Relaxed structures from a DFT study of an interstitial N2 molecule in amorphous In-Ga-Zn oxide (In:Ga:Zn = 2:2:1)

They can include metastable forms and reference structures, such as a clean host or a free molecule. Learned potentials proposed many of the starting structures, and made any amorphous part.

A periodic cell (Ga28In28N2O98Zn14), relaxed in r2SCAN:
170
Lattice="12.9176 0 0 0 12.9176 0 0 0 12.9176" pbc="T T T"
O 7.608 7.844 0.019
O 4.979 0.784 0.136
Ga 8.602 11.57 0.239
Ga 1.389 6.809 0.347
O 0.869 11.422 0.271
Ga 9.195 3.474 0.457
In 1.119 0.555 0.552
O 3.961 3.768 0.615
In 4.362 5.864 0.634
In 9.123 6.55 0.702
O 1.997 8.543 0.694
O 0.908 2.599 0.878
Ga 11.833 11.063 0.922
O 7.73 0.022 1.092
O 10.7 2.377 1.117
In 12.222 3.972 1.134
O 12.561 6.262 1.149
O 9.958 10.709 1.133
O 11.913 0.056 1.178
Ga 3.767 9.357 1.276
O 4.761 11.124 1.445
O 7.7 2.81 1.499
O 10.161 4.83 1.474
O 4.878 7.801 1.469
O 2.395 5.805 1.642
Ga 6.672 7.994 1.614
Zn 4.154 0.159 1.78
In 2.409 3.622 1.972
O 7.528 6.421 2.235
O 10.178 7.69 2.239
O 2.327 0.404 2.305
Zn 1.181 9.208 2.421
Zn 9.31 9.4 2.374
O 12.45 10.206 2.475
O 7.342 9.383 2.599
In 6.924 4.316 2.731
O 5.035 5.106 2.771
Ga 11.764 6.937 2.76
In 7.532 1.101 2.878
O 0.534 4.318 2.888
O 2.944 9.771 2.868
In 11.396 1.202 2.966
In 6.089 11.061 3.031
O 5.526 0.383 3.133
Zn 10.104 4.56 3.405
O 9.462 0.646 3.461
O 0.349 7.727 3.627
O 3.235 2.631 3.762
Ga 2.049 1.192 3.933
O 11.059 3.018 3.928
In 1.626 6.031 3.908
O 9.916 10.447 3.944
Zn 8.109 6.827 4.074
O 3.339 7.19 4.126
Ga 11.825 10.658 4.114
O 0.297 1.745 4.248
O 6.841 2.646 4.227
O 8.376 4.812 4.21
O 11.485 5.743 4.174
Zn 5.052 1.804 4.349
Ga 4.813 6.147 4.272
O 7.477 11.857 4.359
Ga 9.286 12.127 4.508
O 11.896 12.459 4.489
Ga 12.694 3.659 4.556
O 6.236 7.251 4.679
In 3.503 9.21 4.784
O 5.077 10.553 4.799
O 1.439 4.315 5.222
O 9.338 7.425 5.332
O 1.621 9.797 5.468
O 1.955 0.319 5.595
Zn 3.226 3.524 5.723
In 9.483 9.376 5.743
O 11.731 9.685 5.662
Ga 0.049 0.388 5.809
In 8.152 3.496 5.835
O 4.464 5.101 5.795
In 0.235 8.18 5.944
Zn 10.581 5.958 5.967
O 4.445 1.86 6.162
O 1.593 6.648 6.24
In 6.399 11.341 6.18
O 9.56 11.804 6.27
O 11.967 4.162 6.433
Ga 6.209 7.948 6.367
O 9.525 2.087 6.548
O 7.401 9.378 6.573
O 6.885 0.386 6.709
O 4.434 8.459 6.733
O 9.233 4.915 7.035
Ga 1.448 10.57 7.138
O 12.315 1.44 7.205
O 6.478 3.598 7.19
O 11.725 7.114 7.15
O 0.088 11.829 7.216
In 3.221 0.546 7.288
Ga 11.034 2.837 7.344
In 0.873 4.874 7.319
Zn 11.155 11.186 7.342
Ga 5.395 5.088 7.393
O 6.674 6.48 7.443
Ga 5.968 1.849 7.462
O 2.539 3.545 7.579
In 8.912 0.379 7.654
In 3.019 7.278 7.736
O 2.952 11.406 7.737
O 10.002 9.655 7.781
O 1.299 8.879 7.962
O 5.795 10.949 8.172
Ga 8.244 5.81 8.302
Ga 10.654 8.022 8.31
O 4.792 1.041 8.663
O 8.956 7.453 8.728
In 7.973 9.505 8.694
O 4.436 5.858 8.775
O 10.71 12.496 8.823
O 7.614 1.549 8.896
O 8.166 11.607 8.889
O 1.942 1.012 8.987
O 1.697 6.161 8.977
In 4.103 10.206 8.994
In 12.638 0.351 9.057
Ga 2.078 2.885 9.213
O 10.563 2.903 9.168
O 0.361 3.571 9.205
In 6.348 12.683 9.326
N 11.594 5.757 9.47
N 10.544 5.453 9.56
O 7.731 4.683 9.694
O 3.799 8.306 9.709
Zn 8.664 2.886 9.84
In 0.66 7.801 9.769
O 11.646 8.529 9.775
Zn 5.435 7.123 10.089
O 6.604 8.71 10.104
Zn 9.581 11.662 10.187
O 0.844 11.882 10.246
Zn 3.061 5.462 10.334
Ga 11.97 3.158 10.419
Ga 2.48 12.766 10.429
O 4.006 11.729 10.48
O 3.08 3.562 10.553
O 1.636 9.327 10.832
O 9.148 9.681 10.77
O 12.233 1.389 10.953
O 6.724 12.68 11.288
Ga 6.875 4.672 11.368
Ga 10.717 8.882 11.354
O 6.102 2.985 11.533
Ga 3.099 8.491 11.547
O 5.577 5.927 11.647
O 0.499 6.8 11.61
Ga 7.557 9.087 11.638
Ga 0.625 10.621 11.579
O 9.004 2.29 11.846
O 2.469 0.945 11.877
O 11.675 4.146 11.944
O 9.712 12.348 11.908
In 4.075 2.412 11.985
O 3.058 6.663 11.951
Zn 11.761 6.081 12.122
O 10.309 7.278 12.061
O 11.854 10.089 12.153
In 5.267 11.564 12.318
In 10.77 1.077 12.412
O 4.247 9.617 12.367
In 7.062 1.416 12.518
O 8.226 4.885 12.608
O 7.154 10.51 12.702

A periodic cell (Ga28In28N2O98Zn14), relaxed in HSE06:
170
Lattice="12.9176 0 0 0 12.9176 0 0 0 12.9176" pbc="T T T"
O 7.641 7.874 0.034
O 4.977 0.788 0.134
Ga 8.613 11.596 0.231
O 0.844 11.441 0.264
Ga 9.19 3.481 0.445
Ga 1.391 6.805 0.351
In 1.13 0.553 0.592
O 3.931 3.777 0.617
In 4.353 5.863 0.628
In 9.134 6.552 0.696
O 2.008 8.536 0.69
O 0.9 2.584 0.925
Ga 11.831 11.076 0.927
O 7.77 0.087 1.044
O 10.686 2.375 1.101
In 12.215 3.953 1.14
O 9.955 10.742 1.145
O 11.91 0.07 1.189
O 12.571 6.251 1.152
Ga 3.783 9.349 1.282
O 4.891 7.793 1.447
O 7.7 2.857 1.503
O 10.168 4.83 1.46
O 4.791 11.113 1.461
O 2.396 5.801 1.639
Ga 6.682 7.986 1.613
Zn 4.187 0.149 1.793
In 2.397 3.629 1.979
O 7.543 6.418 2.228
O 10.19 7.702 2.212
O 2.351 0.383 2.319
Zn 1.182 9.213 2.418
Zn 9.309 9.408 2.369
O 12.454 10.223 2.479
O 7.332 9.383 2.592
In 6.932 4.334 2.746
In 7.541 1.149 2.824
O 5.054 5.114 2.769
Ga 11.758 6.93 2.75
O 0.53 4.329 2.886
O 2.956 9.745 2.87
In 11.371 1.181 2.972
O 5.58 0.374 3.134
In 6.076 11.037 3.074
Zn 10.106 4.546 3.392
O 9.428 0.627 3.466
O 0.343 7.717 3.621
O 3.235 2.62 3.748
Ga 2.053 1.184 3.936
O 11.082 3.007 3.89
In 1.613 6.035 3.903
O 9.912 10.448 3.953
Zn 8.091 6.822 4.081
O 3.329 7.169 4.135
Ga 11.813 10.668 4.113
O 6.854 2.651 4.22
O 8.383 4.806 4.217
O 11.458 5.749 4.162
O 0.308 1.74 4.257
Zn 5.068 1.804 4.338
Ga 4.807 6.136 4.276
O 7.459 11.753 4.424
Ga 12.71 3.641 4.55
Ga 9.24 12.112 4.511
O 11.911 12.466 4.48
O 6.227 7.239 4.686
In 3.495 9.185 4.787
O 5.044 10.548 4.824
O 1.45 4.33 5.204
O 9.324 7.458 5.312
O 1.629 9.772 5.481
O 1.959 0.321 5.603
Zn 3.228 3.52 5.716
In 9.478 9.389 5.749
O 11.735 9.684 5.65
Ga 0.057 0.384 5.809
In 8.149 3.505 5.845
O 4.486 5.076 5.788
Zn 10.557 5.989 5.945
In 0.23 8.179 5.944
O 4.435 1.831 6.147
In 6.365 11.303 6.217
O 1.58 6.654 6.259
O 9.582 11.823 6.263
O 11.998 4.133 6.419
Ga 6.202 7.93 6.375
O 9.518 2.101 6.554
O 7.387 9.361 6.605
O 6.873 0.35 6.729
O 4.424 8.416 6.71
O 9.227 4.927 7.025
O 11.709 7.127 7.126
Ga 1.449 10.561 7.138
O 12.309 1.42 7.209
O 6.467 3.579 7.185
O 0.095 11.821 7.211
In 3.217 0.529 7.295
Ga 11.044 2.83 7.335
In 0.884 4.873 7.305
Zn 11.159 11.188 7.334
Ga 5.95 1.83 7.428
Ga 5.392 5.083 7.395
O 6.676 6.462 7.438
In 8.915 0.372 7.64
O 2.532 3.549 7.57
In 3.008 7.295 7.749
O 2.946 11.4 7.742
O 10.003 9.651 7.773
O 1.297 8.881 7.974
O 5.761 10.946 8.201
Ga 8.244 5.811 8.301
Ga 10.659 8.023 8.305
O 4.8 1.022 8.642
O 8.965 7.449 8.719
In 7.984 9.485 8.704
O 4.433 5.875 8.765
O 10.707 12.494 8.813
O 7.644 1.528 8.892
O 8.166 11.583 8.874
O 1.947 1.018 8.991
O 1.695 6.174 8.978
In 4.071 10.244 9.048
In 12.624 0.348 9.055
Ga 2.084 2.889 9.206
O 10.579 2.927 9.153
O 0.375 3.579 9.207
In 6.372 12.685 9.294
N 11.598 5.75 9.434
N 10.558 5.473 9.607
O 7.734 4.683 9.691
O 3.794 8.336 9.725
Zn 8.679 2.888 9.819
In 0.669 7.806 9.78
O 11.653 8.511 9.772
Zn 5.422 7.14 10.111
O 6.632 8.699 10.117
Zn 9.584 11.653 10.175
Zn 3.056 5.461 10.326
O 0.826 11.904 10.256
Ga 11.98 3.163 10.409
O 3.097 3.555 10.542
O 3.951 11.737 10.524
Ga 2.451 12.797 10.459
O 1.621 9.336 10.846
O 9.166 9.674 10.771
O 12.204 1.392 10.933
O 6.673 12.688 11.26
Ga 6.883 4.678 11.367
Ga 10.73 8.87 11.352
O 6.091 3.001 11.551
O 0.51 6.806 11.614
Ga 3.079 8.502 11.573
Ga 7.574 9.101 11.644
Ga 0.606 10.634 11.577
O 5.587 5.93 11.66
O 8.996 2.298 11.838
O 2.451 0.972 11.905
O 11.711 4.137 11.946
O 3.067 6.669 11.947
O 9.718 12.362 11.892
In 4.069 2.424 12.002
Zn 11.78 6.071 12.135
O 10.33 7.273 12.067
O 11.846 10.092 12.156
In 5.26 11.57 12.325
In 10.764 1.087 12.403
O 4.236 9.633 12.379
In 7.059 1.415 12.464
O 8.247 4.899 12.587
O 7.169 10.544 12.676
